Relaxed point defects in Sc2Ge2O7 (C2/m)

Each is one defect in a periodic cell, named by the atoms that it adds and removes. Nearby atoms may have rearranged, and its site needn't be the most stable one. Unless it was free, the lattice is the bulk crystal's, which may come from another functional.

One interstitial Sc atom (Ge12O42Sc13, charge +1), loosely relaxed in r2SCAN:
67
Lattice="2.1339 0 -9.6075 1.067 -8.6964 -4.8037 -9.8542 -4.3482 0.0274" pbc="T T T"
O -5.075 -11.535 -13.414
O -1.941 -10.168 -13.435
O 0.432 -8.67 -13.153
Ge -2.298 -8.648 -12.589
O -4.029 -8.669 -12.398
O -7.018 -12.462 -11.857
Ge 1.172 -8.526 -11.564
Ge -5.542 -8.721 -11.51
O -1.373 -8.708 -11.121
O 1.73 -4.357 -10.839
O -2.39 -6.017 -10.586
O -5.805 -10.152 -10.527
O -5.707 -7.275 -10.526
O 0.706 -7.236 -10.464
Sc 2.15 -2.647 -9.682
Sc -4.366 -6.011 -9.565
Sc -4.614 -11.48 -9.513
Sc -1.189 -7.372 -9.471
Sc 2.057 -5.975 -9.536
Sc -1.053 -1.646 -9.42
O -1.421 -9.404 -8.79
O -6.555 -11.733 -8.575
O -3.168 -7.338 -8.582
O -6.378 -5.778 -8.593
O -0.023 -5.739 -8.525
O 0.324 -2.849 -8.533
O -3.932 -4.34 -8.369
O -7.3 -8.684 -8.338
O -3.845 -10.251 -8.104
Ge -6.543 -4.291 -7.688
Ge -0.135 -4.274 -7.568
Ge -3.669 -8.611 -7.473
Ge 0.273 -8.51 -7
O -1.695 -3.713 -6.86
Ge -6.806 -8.563 -6.653
O -5.088 -7.986 -6.665
Ge -3.466 -4.248 -6.661
O -5.595 -4.434 -6.19
O -2.505 -8.848 -6.147
O 0.858 -4.396 -6.086
O 0.008 -1.376 -5.903
O -6.754 -10.104 -5.786
O -7.111 -7.055 -5.771
O -3.375 -5.787 -5.835
O -0.153 -7.301 -5.68
O -3.778 -2.779 -5.679
Sc -1.963 -1.863 -5.52
Sc -2.086 -7.099 -4.897
Sc -5.429 -6.136 -4.94
Sc -5.387 -11.359 -4.837
Sc -8.719 -10.428 -4.742
Sc -8.79 -6.999 -4.669
O -4.045 -7.235 -3.924
O -1 -2.892 -3.859
O -0.839 -5.93 -3.783
O -7.451 -5.896 -3.643
O -5.18 -4.499 -3.58
O -8.726 -8.709 -3.358
Ge -0.971 -4.432 -2.911
Ge -7.627 -4.438 -2.688
Sc -2.824 -2.103 -2.655
O -2.766 -4.228 -2.636
Ge -4.444 -4.533 -1.935
O -8.96 -4.525 -1.537
O -6.418 -4.329 -1.347
O -1.435 -1.569 -1.216
O -4.263 -2.965 -1.023

One interstitial Sc atom (Ge12O42Sc13, atomic moments summing to 0.8 μB), loosely relaxed in r2SCAN:
67
Lattice="2.1339 0 -9.6075 1.067 -8.6964 -4.8037 -9.8542 -4.3482 0.0274" pbc="T T T"
O -1.931 -10.161 -13.451
O -5.073 -11.529 -13.448
O 0.417 -8.678 -13.186
Ge -2.29 -8.647 -12.598
O -4.017 -8.727 -12.394
O -7.018 -12.483 -11.963
Ge 1.184 -8.53 -11.613
Ge -5.54 -8.73 -11.519
O -1.374 -8.691 -11.122
O 1.755 -4.356 -10.862
O -5.795 -10.184 -10.567
O 0.708 -7.199 -10.591
O -5.662 -7.287 -10.525
O -2.355 -5.995 -10.542
Sc -7.701 -7.019 -9.638
Sc -4.645 -11.469 -9.477
Sc -1.134 -7.355 -9.466
Sc -4.354 -5.999 -9.528
Sc 2.061 -6.008 -9.545
Sc -1.019 -1.695 -9.397
O -1.45 -9.357 -8.752
O -6.579 -11.797 -8.574
O -6.339 -5.79 -8.587
O -3.169 -7.314 -8.54
O 0.25 -5.972 -8.521
O 0.364 -2.885 -8.516
O -7.194 -8.693 -8.391
O -3.943 -4.298 -8.318
O -3.908 -10.213 -8.07
Ge -6.505 -4.285 -7.709
Ge -0.291 -4.401 -7.638
Ge -3.712 -8.577 -7.433
Ge 0.296 -8.561 -6.997
Ge -6.89 -8.547 -6.666
O -1.75 -3.534 -6.688
O -5.127 -7.968 -6.598
Ge -3.461 -4.172 -6.6
O -5.616 -4.407 -6.174
O 0.887 -4.402 -6.164
O -2.525 -8.853 -6.135
O 0.006 -1.327 -5.872
O -6.747 -10.089 -5.794
O -7.15 -6.991 -5.836
O -3.39 -5.753 -5.829
O -0.148 -7.329 -5.69
O -3.835 -2.728 -5.574
Sc -1.973 -1.819 -5.487
Sc -5.436 -6.149 -4.983
Sc -2.088 -7.096 -4.924
Sc -5.379 -11.344 -4.848
Sc -8.723 -10.416 -4.782
Sc 1.044 -2.669 -4.734
O -4.054 -7.222 -3.921
O -0.854 -5.883 -3.843
O -0.993 -2.855 -3.833
O -7.451 -5.955 -3.631
O -5.196 -4.517 -3.566
O -8.708 -8.712 -3.383
Ge -0.979 -4.411 -2.92
Ge -7.625 -4.495 -2.676
O -2.771 -4.209 -2.635
Sc -2.873 -2.074 -2.649
Ge -4.442 -4.538 -1.931
O -8.943 -4.588 -1.504
O -6.415 -4.343 -1.333
O -1.459 -1.594 -1.211
O -4.279 -2.961 -1.032

One interstitial Sc atom (Ge12O42Sc13, charge +2, atomic moments summing to 0.8 μB), loosely relaxed in r2SCAN:
67
Lattice="2.1339 0 -9.6075 1.067 -8.6964 -4.8037 -9.8542 -4.3482 0.0274" pbc="T T T"
O -5.093 -11.573 -13.47
O -1.946 -10.19 -13.371
O 0.268 -8.693 -13.086
O -4.038 -8.725 -12.465
Ge -2.287 -8.675 -12.499
O -7.104 -12.464 -12.132
Ge -5.531 -8.737 -11.556
Ge 1.17 -8.557 -11.576
O -1.575 -8.759 -10.892
O 1.71 -4.378 -10.855
O -5.829 -10.18 -10.597
O -2.427 -5.942 -10.611
O -5.711 -7.307 -10.549
O 0.702 -7.221 -10.525
Sc -4.575 -11.431 -9.581
Sc -7.681 -7.085 -9.607
Sc -4.394 -6.008 -9.594
Sc 2.08 -5.99 -9.587
Sc -1.19 -7.184 -9.53
Sc -1.112 -1.689 -9.418
O -6.514 -11.726 -8.672
O -6.38 -5.77 -8.666
O -3.136 -7.275 -8.565
O 0.283 -2.911 -8.553
O 0.003 -5.785 -8.497
O -7.269 -8.726 -8.353
O -3.945 -4.352 -8.367
O -3.659 -10.093 -8.315
O -0.749 -8.926 -8.329
Ge -6.548 -4.31 -7.71
Ge -3.659 -8.542 -7.465
Ge -0.143 -4.308 -7.547
Ge 0.114 -8.732 -6.778
O -1.678 -3.754 -6.793
Ge -6.837 -8.595 -6.65
Ge -3.448 -4.282 -6.674
O -5.094 -8.054 -6.606
O -5.685 -4.44 -6.175
O -2.499 -8.844 -6.139
O 0.885 -4.422 -6.095
O -7.141 -7.035 -5.868
O 0.008 -1.365 -5.859
O -6.793 -10.14 -5.8
O -0.221 -7.3 -5.822
O -3.445 -5.823 -5.838
O -3.779 -2.823 -5.709
Sc -1.979 -1.896 -5.38
Sc -2.188 -7.109 -4.851
Sc -5.479 -6.169 -4.938
Sc -5.398 -11.35 -4.832
Sc -8.734 -10.457 -4.746
Sc -8.776 -7.021 -4.68
O -0.891 -5.892 -3.878
O -4.081 -7.231 -3.833
O -0.936 -2.854 -3.788
O -7.353 -5.971 -3.692
O -5.262 -4.445 -3.57
O -8.734 -8.752 -3.39
Ge -0.987 -4.432 -2.925
Ge -7.538 -4.452 -2.835
Sc -2.844 -2.065 -2.704
O -2.782 -4.181 -2.607
O -9.086 -4.586 -1.989
Ge -4.478 -4.476 -1.965
O -6.562 -4.34 -1.337
O -4.417 -2.9 -1.083
O -1.405 -1.563 -1.105

One interstitial Sc atom (Ge12O42Sc13, charge +4, atomic moments summing to 0.9 μB), loosely relaxed in r2SCAN:
67
Lattice="2.1339 0 -9.6075 1.067 -8.6964 -4.8037 -9.8542 -4.3482 0.0274" pbc="T T T"
O -5.098 -11.554 -13.466
O -1.949 -10.203 -13.312
O 0.304 -8.677 -13.076
O -4.074 -8.711 -12.517
Ge -2.319 -8.659 -12.49
O -7.067 -12.394 -12.067
Ge -5.541 -8.696 -11.564
Ge 1.204 -8.524 -11.571
O -1.585 -8.785 -10.891
O 1.625 -4.365 -10.873
O -5.839 -10.129 -10.59
O -5.738 -7.266 -10.567
O -2.46 -5.986 -10.58
O 0.695 -7.251 -10.474
Sc -4.583 -11.391 -9.622
Sc -7.689 -7.067 -9.593
Sc -4.409 -6.015 -9.561
Sc 2.056 -5.982 -9.575
Sc -1.199 -7.215 -9.498
Sc -1.118 -1.676 -9.328
O -6.393 -5.75 -8.652
O -6.47 -11.699 -8.646
O -3.165 -7.301 -8.558
O 0.009 -5.793 -8.488
O 0.299 -2.896 -8.534
O -7.28 -8.712 -8.363
O -3.94 -4.33 -8.378
O -3.581 -10.134 -8.307
O -0.817 -8.993 -8.325
Ge -6.544 -4.289 -7.697
Ge -0.124 -4.31 -7.551
Ge -3.655 -8.568 -7.451
Ge 0.046 -8.77 -6.776
O -1.678 -3.733 -6.832
Ge -6.855 -8.61 -6.657
Ge -3.455 -4.28 -6.679
O -5.097 -8.109 -6.586
O -5.631 -4.41 -6.18
O -2.502 -8.881 -6.119
O 0.886 -4.394 -6.082
O -7.121 -7.037 -5.867
O -3.429 -5.836 -5.871
O 0.041 -1.38 -5.913
O -6.827 -10.166 -5.826
O -0.218 -7.325 -5.832
O -3.716 -2.833 -5.641
Sc -1.895 -1.924 -5.568
Sc -5.417 -6.217 -5.015
Sc -2.181 -7.119 -4.858
Sc -5.431 -11.311 -4.799
Sc -8.746 -10.455 -4.763
Sc -8.716 -6.972 -4.683
O -0.886 -5.893 -3.909
O -1.113 -2.845 -3.852
O -4.068 -7.24 -3.837
O -7.259 -5.863 -3.714
O -5.064 -4.458 -3.602
O -8.797 -8.674 -3.377
Ge -0.954 -4.426 -2.981
Ge -7.627 -4.407 -2.798
O -2.803 -4.253 -2.588
Sc -2.883 -2.115 -2.637
O -9.151 -4.702 -1.996
Ge -4.515 -4.501 -1.872
O -6.512 -4.294 -1.389
O -4.302 -2.889 -1.09
O -1.479 -1.618 -1.124

One interstitial Sc atom (Ge12O42Sc13, charge -1), loosely relaxed in r2SCAN:
67
Lattice="2.1339 0 -9.6075 1.067 -8.6964 -4.8037 -9.8542 -4.3482 0.0274" pbc="T T T"
O -2.027 -10.206 -13.358
O -4.99 -11.517 -13.241
O 2.122 -7.373 -13.159
O 0.224 -8.873 -13.038
Ge -2.402 -8.648 -12.609
O -4.114 -8.418 -12.417
Ge 1.447 -8.481 -11.755
Ge -5.672 -8.743 -11.617
O -1.646 -8.7 -11.061
O 1.767 -4.391 -11.029
O -5.765 -10.198 -10.612
O 0.77 -7.29 -10.583
O -2.471 -5.967 -10.634
O -5.773 -7.332 -10.546
Sc 2.092 -2.708 -9.759
Sc 2.07 -5.935 -9.651
Sc -1.187 -7.349 -9.623
Sc -4.397 -6.074 -9.604
Sc -4.565 -11.505 -9.549
Sc -1.121 -1.711 -9.448
O -1.177 -9.341 -8.843
O -6.455 -5.681 -8.738
O 0.268 -2.975 -8.664
O -3.135 -7.369 -8.623
O 0.059 -5.777 -8.636
O -6.509 -11.582 -8.549
O -3.824 -4.442 -8.412
O -7.263 -8.662 -8.338
O -3.714 -10.229 -8.177
Ge -0.099 -4.356 -7.598
Ge -6.549 -4.308 -7.632
Ge -3.652 -8.599 -7.468
Ge 0.014 -8.031 -6.995
O -1.639 -3.755 -6.908
O -5.109 -7.891 -6.758
Ge -3.402 -4.314 -6.68
Ge -6.868 -8.506 -6.594
O -7.782 -4.354 -6.383
O -5.344 -4.506 -6.298
O -8.117 -12.221 -6.247
O 1.019 -4.364 -6.203
O -2.501 -8.81 -6.123
O -0.009 -1.405 -6.061
O -0.496 -6.592 -5.945
O -3.228 -5.823 -5.778
O -6.596 -10.015 -5.698
O -3.7 -2.835 -5.671
Sc -1.926 -1.809 -5.639
O -7.017 -7.063 -5.508
Sc -5.194 -6.197 -5.082
Sc -5.387 -11.413 -4.795
Sc -8.609 -10.578 -4.794
Sc 0.946 -2.594 -4.687
Sc -1.927 -7.115 -4.635
O -1.087 -2.988 -3.951
O -3.979 -7.258 -3.899
O -5.321 -4.599 -3.622
O -8.705 -8.834 -3.548
O -8.443 -5.647 -3.275
Ge -1.21 -4.705 -3.122
Sc -2.606 -2.03 -2.734
Ge -7.934 -4.155 -2.579
O -2.902 -4.083 -2.503
Ge -4.584 -4.472 -1.973
O -6.65 -4.385 -1.35
O -1.437 -1.529 -1.145
O -4.539 -2.947 -0.983

One interstitial O atom (Ge12O43Sc12, charge -2), loosely relaxed in r2SCAN:
67
Lattice="2.1339 0 -9.6075 1.067 -8.6964 -4.8037 -9.8542 -4.3482 0.0274" pbc="T T T"
O -5.484 -11.614 -13.385
O -2.044 -10.145 -13.404
O 0.292 -8.69 -13.151
Ge -2.305 -8.711 -12.402
O -3.838 -8.823 -11.582
Ge 0.834 -8.816 -11.453
Ge -5.609 -8.713 -11.509
O -0.538 -5.356 -11.427
O -1.254 -8.605 -10.976
O 1.873 -4.336 -10.906
O -2.795 -5.742 -10.723
O -5.891 -10.223 -10.63
O -5.824 -7.229 -10.578
O 0.925 -7.358 -10.473
Sc -1.157 -6.782 -9.885
Sc -4.436 -11.335 -9.625
Sc -4.471 -5.989 -9.585
Sc 2.12 -6.022 -9.568
Sc 2.125 -2.686 -9.611
Sc -1.181 -1.628 -9.64
O -3.253 -9.989 -8.729
O 0.177 -2.889 -8.689
O -2.935 -7.027 -8.634
O -6.438 -5.792 -8.602
O 0.194 -5.809 -8.612
O -6.275 -11.48 -8.535
O -7.453 -8.68 -8.253
O -4.21 -4.326 -8.289
O -1.076 -8.726 -8.229
Ge -3.165 -8.536 -7.742
Ge -0.028 -4.33 -7.682
O 1.496 -8.49 -7.613
Ge -6.762 -4.378 -7.598
O -4.911 -8.257 -7.407
O -1.729 -4.334 -7.323
O 1.522 -0.401 -6.944
Ge -6.489 -8.629 -6.76
Ge -0.038 -8.628 -6.792
Ge -3.367 -4.322 -6.736
O -5.791 -4.321 -6.106
O 0.74 -4.319 -6.095
O -2.604 -8.668 -6.049
O -6.732 -10.09 -5.784
O -0.303 -7.191 -5.796
O -3.556 -2.854 -5.783
O -0.475 -1.628 -5.758
O -6.824 -7.221 -5.75
O -3.55 -5.754 -5.714
Sc -5.51 -11.427 -4.789
Sc -8.784 -7.007 -4.782
Sc -5.516 -5.966 -4.783
Sc 1.029 -5.917 -4.796
Sc -2.221 -7.031 -4.749
Sc -2.237 -1.863 -4.496
O -0.909 -5.679 -3.856
O -4.245 -7.289 -3.83
O -7.429 -5.764 -3.784
O -0.602 -2.908 -3.667
O -8.23 -8.696 -3.583
O -5.234 -4.325 -3.497
Ge -7.662 -4.285 -2.852
O -2.849 -3.275 -2.938
Ge -1.346 -4.324 -2.737
Ge -4.183 -4.324 -2.037
O -7.159 -4.305 -1.176
O -1.275 -1.359 -0.961
O -4.639 -2.969 -0.925

One interstitial O atom (Ge12O43Sc12), loosely relaxed in r2SCAN:
67
Lattice="2.1339 0 -9.6075 1.067 -8.6964 -4.8037 -9.8542 -4.3482 0.0274" pbc="T T T"
O -5.244 -11.622 -13.421
O -2.056 -10.217 -13.403
O 0.081 -8.702 -13.121
Ge -2.219 -8.742 -12.446
O 2.546 -8.597 -12.208
O -3.784 -8.757 -11.631
Ge -5.522 -8.703 -11.53
Ge 0.914 -8.689 -11.541
O -1.296 -8.776 -10.92
O 1.616 -4.361 -10.877
O 0.708 -7.162 -10.669
O -5.89 -10.147 -10.581
O -5.873 -7.253 -10.588
O -2.464 -5.868 -10.631
Sc -4.498 -11.369 -9.663
Sc -1.159 -7.088 -9.605
Sc -4.442 -6.088 -9.567
Sc 2.046 -5.995 -9.622
Sc 2.075 -2.692 -9.631
Sc -1.184 -1.648 -9.629
O -6.68 -12.162 -9.308
O -3.11 -10.186 -8.609
O -3.03 -7.265 -8.617
O -6.393 -5.819 -8.631
O 0.091 -5.827 -8.586
O 0.105 -2.883 -8.618
O -0.782 -8.76 -8.341
O -7.614 -8.677 -8.295
O -4.003 -4.419 -8.343
O -6.278 -11.189 -8.169
Ge -3.394 -8.717 -7.673
Ge -6.671 -4.374 -7.665
Ge -0.029 -4.345 -7.632
O -5.116 -8.509 -7.496
O -8.117 -12.891 -7.038
Ge -6.711 -8.682 -6.759
Ge 0.023 -8.698 -6.776
O -1.594 -4.242 -6.827
Ge -3.34 -4.361 -6.712
O -2.645 -8.704 -6.078
O -5.784 -4.386 -6.141
O 0.902 -4.411 -6.108
O -0.324 -7.261 -5.807
O -6.888 -7.186 -5.829
O -3.607 -5.838 -5.776
O -3.657 -2.888 -5.78
O -6.744 -10.121 -5.739
O -0.202 -1.453 -5.743
Sc -5.483 -11.453 -4.789
Sc -8.765 -10.42 -4.779
Sc -8.785 -7.104 -4.755
Sc -2.241 -7.044 -4.815
Sc -5.542 -6.043 -4.826
Sc -2.217 -1.731 -4.79
O -4.255 -7.285 -3.826
O -0.836 -5.844 -3.832
O -0.844 -2.927 -3.794
O -7.434 -6.024 -3.656
O -8.396 -8.769 -3.514
O -5.502 -4.342 -3.482
Ge -7.549 -4.448 -2.853
O -2.964 -4.413 -2.853
Ge -1.211 -4.403 -2.889
Ge -4.501 -4.391 -1.977
O -6.758 -4.431 -1.253
O -4.598 -2.912 -1.022
O -1.375 -1.45 -1.013

One interstitial O atom (Ge12O43Sc12, charge +2), loosely relaxed in r2SCAN:
67
Lattice="2.1339 0 -9.6075 1.067 -8.6964 -4.8037 -9.8542 -4.3482 0.0274" pbc="T T T"
Sc -3.524 -11.263 -14.149
O -1.801 -10.294 -13.625
O -5.388 -11.608 -13.376
O 0.051 -8.681 -12.989
Ge -2.115 -8.86 -12.568
O -3.862 -9.338 -12.452
Ge -5.361 -8.86 -11.624
Ge 1.094 -8.725 -11.536
O -1.617 -8.787 -10.864
O 1.674 -4.345 -10.835
O -5.826 -10.228 -10.588
O -5.458 -7.41 -10.617
O -2.361 -5.761 -10.577
O 0.854 -7.304 -10.531
Sc -7.629 -7.053 -9.652
Sc -4.341 -5.93 -9.673
Sc -4.659 -11.582 -9.608
Sc -1.119 -7.152 -9.603
Sc -0.937 -1.601 -9.587
Sc 2.113 -5.942 -9.544
O -6.227 -5.823 -8.756
O 0.283 -2.926 -8.688
O -6.463 -11.603 -8.555
O -3.076 -7.253 -8.6
O 0.092 -5.763 -8.616
O -0.746 -8.811 -8.37
O -7.224 -8.634 -8.319
O -4.044 -4.298 -8.251
O -3.753 -10.122 -8.053
Ge -6.643 -4.443 -7.74
Ge -0.098 -4.303 -7.642
O 1.509 -0.409 -7.557
Ge -3.565 -8.35 -7.337
O -1.606 -3.832 -6.87
Ge -0.235 -8.497 -6.704
Ge -3.305 -4.242 -6.657
O -8.368 -12.228 -6.591
Ge -6.882 -8.52 -6.585
O -5.109 -7.916 -6.643
O 0.954 -4.386 -6.204
O -5.901 -4.444 -6.143
O -2.446 -8.656 -6.032
O -0.669 -6.929 -5.981
O -6.727 -10.069 -5.767
O -3.45 -5.801 -5.843
O -0.297 -1.476 -5.776
O -7.117 -7.064 -5.57
O -3.738 -2.865 -5.596
Sc -5.357 -6.208 -5.095
Sc 1.092 -6.219 -5.095
Sc -2.103 -1.761 -4.878
Sc 0.966 -2.615 -4.592
Sc -2.202 -6.861 -4.536
O -0.986 -3.109 -3.857
O -4.249 -7.282 -3.76
O -0.444 -6.198 -3.666
O -5.282 -4.618 -3.644
O -8.615 -8.719 -3.402
O -8.193 -5.658 -3.306
O -2.557 -5.185 -3.03
Ge -0.761 -4.609 -2.942
O -3.622 -2.17 -2.824
Ge -7.922 -4.129 -2.538
Ge -4.123 -4.775 -2.353
O -3.922 -3.004 -1.656
O -6.789 -4.141 -1.169
O -1.214 -1.286 -0.942

One interstitial O atom (Ge12O43Sc12, charge +4), loosely relaxed in r2SCAN:
67
Lattice="2.1339 0 -9.6075 1.067 -8.6964 -4.8037 -9.8542 -4.3482 0.0274" pbc="T T T"
O -1.932 -10.151 -13.399
O -5.601 -11.643 -13.229
O 0.367 -8.67 -13.148
O -4.123 -8.72 -12.559
Ge -2.362 -8.682 -12.524
Ge -5.607 -8.606 -11.645
Ge 0.942 -8.773 -11.491
O -1.651 -8.663 -10.912
O 1.604 -4.333 -10.752
O -5.864 -10.08 -10.698
O -2.383 -5.697 -10.696
O 0.734 -7.269 -10.608
O -5.798 -7.201 -10.61
Sc -4.512 -11.289 -9.746
Sc -1.193 -6.991 -9.659
Sc 2.051 -6.007 -9.596
Sc -4.467 -5.916 -9.606
Sc -7.7 -7.076 -9.47
Sc -1.106 -1.683 -9.496
O -6.446 -11.627 -8.704
O -3.209 -10.1 -8.667
O -3.212 -7.237 -8.632
O -6.343 -5.807 -8.574
O 0.116 -5.783 -8.59
O 0.2 -2.906 -8.528
O -0.88 -8.648 -8.399
O -4.002 -4.282 -8.399
O -7.234 -8.766 -8.334
Ge -3.449 -8.685 -7.646
Ge -0.096 -4.364 -7.571
Ge -6.748 -4.446 -7.529
Ge -3.378 -4.299 -6.753
O -4.864 -9.04 -6.704
Ge -6.63 -8.819 -6.684
Ge -0.491 -8.669 -6.669
O -8.259 -4.951 -6.692
O -1.61 -4.216 -6.718
O -2.321 -8.678 -6.205
O 0.997 -4.284 -6.16
O -5.713 -4.364 -6.098
O -6.666 -7.209 -5.94
O -0.207 -7.13 -5.902
O -3.716 -2.789 -5.892
O -3.538 -5.818 -5.848
O -6.909 -10.234 -5.66
O -0.514 -1.534 -5.719
Sc -8.522 -6.76 -5.233
Sc -5.38 -11.337 -4.859
Sc -5.371 -6.07 -4.877
Sc -2.435 -1.609 -4.876
Sc -2.197 -6.96 -4.768
Sc 1.055 -6.001 -4.793
O -7.26 -5.888 -3.858
O -4.06 -7.219 -3.801
O -0.856 -5.847 -3.786
O -8.91 -8.494 -3.43
O -5.297 -4.271 -3.439
O -0.988 -2.352 -3.146
O 0.292 -1.788 -3.131
Ge -7.122 -4.367 -2.992
O -2.674 -4.035 -3.006
Ge -0.895 -4.361 -2.847
O 0.312 -0.508 -2.726
Ge -4.143 -4.257 -2.038
O -7.06 -4.3 -1.256
O -4.504 -2.874 -1.017
O -1.272 -1.359 -0.803

One interstitial O atom (Ge12O43Sc12, charge -1, atomic moments summing to 0.9 μB), loosely relaxed in r2SCAN:
67
Lattice="2.1339 0 -9.6075 1.067 -8.6964 -4.8037 -9.8542 -4.3482 0.0274" pbc="T T T"
O -5.265 -11.629 -13.442
O -2.044 -10.241 -13.41
O 0.041 -8.713 -13.077
Ge -2.195 -8.76 -12.455
O 2.53 -8.734 -12.338
O -3.802 -8.755 -11.726
Ge -5.528 -8.721 -11.543
Ge 0.961 -8.687 -11.533
O -1.357 -8.777 -10.882
O 1.663 -4.394 -10.855
O 0.707 -7.15 -10.702
O -5.876 -10.177 -10.611
O -5.851 -7.293 -10.566
O -2.453 -5.872 -10.632
Sc -4.549 -11.39 -9.625
Sc -1.147 -7.09 -9.609
Sc -4.43 -6.067 -9.628
Sc 2.092 -2.737 -9.614
Sc -1.168 -1.661 -9.62
O -6.833 -12.355 -9.518
Sc -7.72 -10.445 -9.529
O -6.362 -5.828 -8.668
O -3.155 -10.157 -8.607
O -3.029 -7.258 -8.632
O 0.11 -5.853 -8.561
O 0.116 -2.927 -8.627
O -4.016 -4.408 -8.379
O -0.784 -8.763 -8.317
O -7.53 -8.712 -8.292
O -6.103 -11.112 -8.036
Ge -3.384 -8.692 -7.655
Ge -6.662 -4.392 -7.695
Ge -0.084 -4.371 -7.619
O -5.052 -8.342 -7.286
O -8.108 -12.77 -6.996
O -1.667 -4.234 -6.88
Ge 0.041 -8.686 -6.757
Ge -6.69 -8.67 -6.736
Ge -3.423 -4.353 -6.712
O -5.723 -4.399 -6.201
O -2.6 -8.716 -6.071
O 0.845 -4.401 -6.102
O -0.348 -7.256 -5.785
O -6.959 -7.16 -5.831
O -3.607 -5.841 -5.77
O -3.672 -2.876 -5.763
O -0.232 -1.446 -5.736
O -6.759 -10.046 -5.642
Sc -5.487 -11.454 -4.836
Sc -8.784 -10.401 -4.785
Sc -2.255 -7.045 -4.799
Sc -5.568 -6.059 -4.823
Sc -2.24 -1.729 -4.773
Sc -8.786 -7.063 -4.721
O -4.258 -7.3 -3.841
O -0.851 -5.846 -3.817
O -0.864 -2.927 -3.773
O -7.448 -5.985 -3.607
O -5.412 -4.376 -3.559
O -8.441 -8.757 -3.507
Ge -7.572 -4.282 -2.974
O -2.947 -4.402 -2.773
Ge -1.2 -4.408 -2.849
Ge -4.54 -4.392 -1.985
O -6.709 -4.417 -1.346
O -4.589 -2.902 -1.031
O -1.333 -1.451 -0.998

One interstitial O atom (Ge12O43Sc12, charge +1, atomic moments summing to 0.9 μB), loosely relaxed in r2SCAN:
67
Lattice="2.1339 0 -9.6075 1.067 -8.6964 -4.8037 -9.8542 -4.3482 0.0274" pbc="T T T"
O -5.251 -11.571 -13.362
O -1.997 -10.175 -13.379
O 0.011 -8.677 -13.078
Ge -2.149 -8.666 -12.476
O 2.565 -8.716 -12.473
O -3.93 -8.645 -12.322
Ge 1.037 -8.678 -11.624
Ge -5.467 -8.694 -11.535
O -1.508 -8.714 -10.83
O 1.71 -4.303 -10.836
O -5.795 -10.138 -10.584
O -5.746 -7.251 -10.565
O 0.838 -7.24 -10.622
O -2.373 -5.855 -10.605
Sc -4.46 -11.375 -9.608
Sc -1.098 -7.089 -9.58
Sc 2.117 -5.981 -9.609
Sc -1.156 -1.67 -9.63
Sc -7.72 -7.006 -9.536
Sc -4.392 -6.043 -9.547
O -3.133 -10.026 -8.769
O -6.421 -11.592 -8.594
O -3.038 -7.198 -8.553
O -6.275 -5.845 -8.575
O 0.198 -5.846 -8.586
O 0.16 -2.896 -8.609
O -7.515 -8.682 -8.28
O -0.695 -8.736 -8.319
O -4.085 -4.356 -8.312
Ge -3.379 -8.68 -7.657
Ge -6.606 -4.368 -7.661
Ge 0.016 -4.365 -7.645
O -5.061 -8.859 -7.299
O -1.573 -4.342 -6.909
Ge -6.703 -8.729 -6.701
Ge -0.027 -8.662 -6.695
Ge -3.299 -4.352 -6.731
O -2.531 -8.702 -6.109
O 0.923 -4.386 -6.103
O -5.956 -4.346 -6.032
O -6.816 -7.235 -5.767
O -0.358 -7.167 -5.821
O -3.653 -5.834 -5.838
O -3.62 -2.905 -5.776
O -0.214 -1.423 -5.832
O -6.859 -10.203 -5.74
Sc -8.759 -7.008 -4.856
Sc -8.782 -10.447 -4.795
Sc -2.281 -7.011 -4.836
Sc -5.514 -6 -4.778
Sc -2.223 -1.691 -4.771
Sc -5.489 -11.339 -4.701
O -0.762 -2.911 -3.966
O -4.138 -7.157 -3.784
O -0.947 -5.861 -3.772
O -7.496 -5.801 -3.764
O -5.131 -4.323 -3.549
O -8.677 -8.746 -3.38
Ge -0.754 -4.337 -2.95
Ge -7.707 -4.338 -2.812
O -2.751 -3.938 -2.466
O -2.783 -2.568 -2.503
O -9.19 -4.252 -1.906
Ge -4.693 -4.344 -1.849
O -6.625 -4.39 -1.368
O -4.678 -2.911 -0.852
O -1.318 -1.381 -0.87

One interstitial O atom (Ge12O43Sc12, charge +3, atomic moments summing to 0.9 μB), loosely relaxed in r2SCAN:
67
Lattice="2.1339 0 -9.6075 1.067 -8.6964 -4.8037 -9.8542 -4.3482 0.0274" pbc="T T T"
O -1.939 -10.147 -13.402
O -5.569 -11.654 -13.274
O 0.35 -8.652 -13.144
O -4.118 -8.738 -12.532
Ge -2.36 -8.678 -12.521
Ge -5.609 -8.614 -11.623
Ge 0.951 -8.755 -11.501
O -1.653 -8.651 -10.908
O 1.619 -4.326 -10.762
O -5.862 -10.087 -10.677
O -2.39 -5.707 -10.682
O 0.741 -7.259 -10.605
O -5.789 -7.199 -10.606
Sc -4.512 -11.286 -9.738
Sc -1.193 -6.997 -9.63
Sc 2.062 -5.994 -9.599
Sc -4.477 -5.929 -9.603
Sc -7.698 -7.055 -9.487
Sc -1.095 -1.675 -9.493
O -6.455 -11.627 -8.686
O -3.208 -10.09 -8.674
O -3.205 -7.214 -8.614
O -6.329 -5.824 -8.555
O 0.123 -5.777 -8.592
O 0.208 -2.899 -8.525
O -0.88 -8.648 -8.392
O -4.009 -4.284 -8.385
O -7.245 -8.752 -8.337
Ge -3.437 -8.674 -7.654
Ge -0.087 -4.358 -7.574
Ge -6.73 -4.435 -7.548
O -4.866 -9.02 -6.731
Ge -6.627 -8.809 -6.694
Ge -0.507 -8.68 -6.667
O -8.251 -4.934 -6.715
Ge -3.366 -4.301 -6.746
O -1.604 -4.224 -6.729
O -2.337 -8.671 -6.194
O 0.993 -4.279 -6.152
O -5.723 -4.349 -6.093
O -6.672 -7.21 -5.929
O -0.214 -7.137 -5.899
O -3.705 -2.794 -5.878
O -3.545 -5.818 -5.844
O -0.51 -1.525 -5.753
O -6.904 -10.223 -5.672
Sc -8.531 -6.755 -5.233
Sc -5.376 -6.061 -4.883
Sc -2.418 -1.593 -4.877
Sc -5.405 -11.345 -4.835
Sc -2.197 -6.954 -4.765
Sc 1.063 -6.01 -4.79
O -7.256 -5.882 -3.864
O -4.074 -7.213 -3.802
O -0.849 -5.84 -3.79
O -8.892 -8.515 -3.423
O -5.301 -4.267 -3.429
O -1.024 -2.403 -3.23
O 0.273 -1.811 -3.193
Ge -7.123 -4.371 -2.983
O -2.691 -4.1 -2.991
Ge -0.897 -4.347 -2.856
O 0.327 -0.563 -2.715
Ge -4.153 -4.265 -2.018
O -7.059 -4.301 -1.248
O -4.506 -2.876 -1.001
O -1.286 -1.36 -0.804
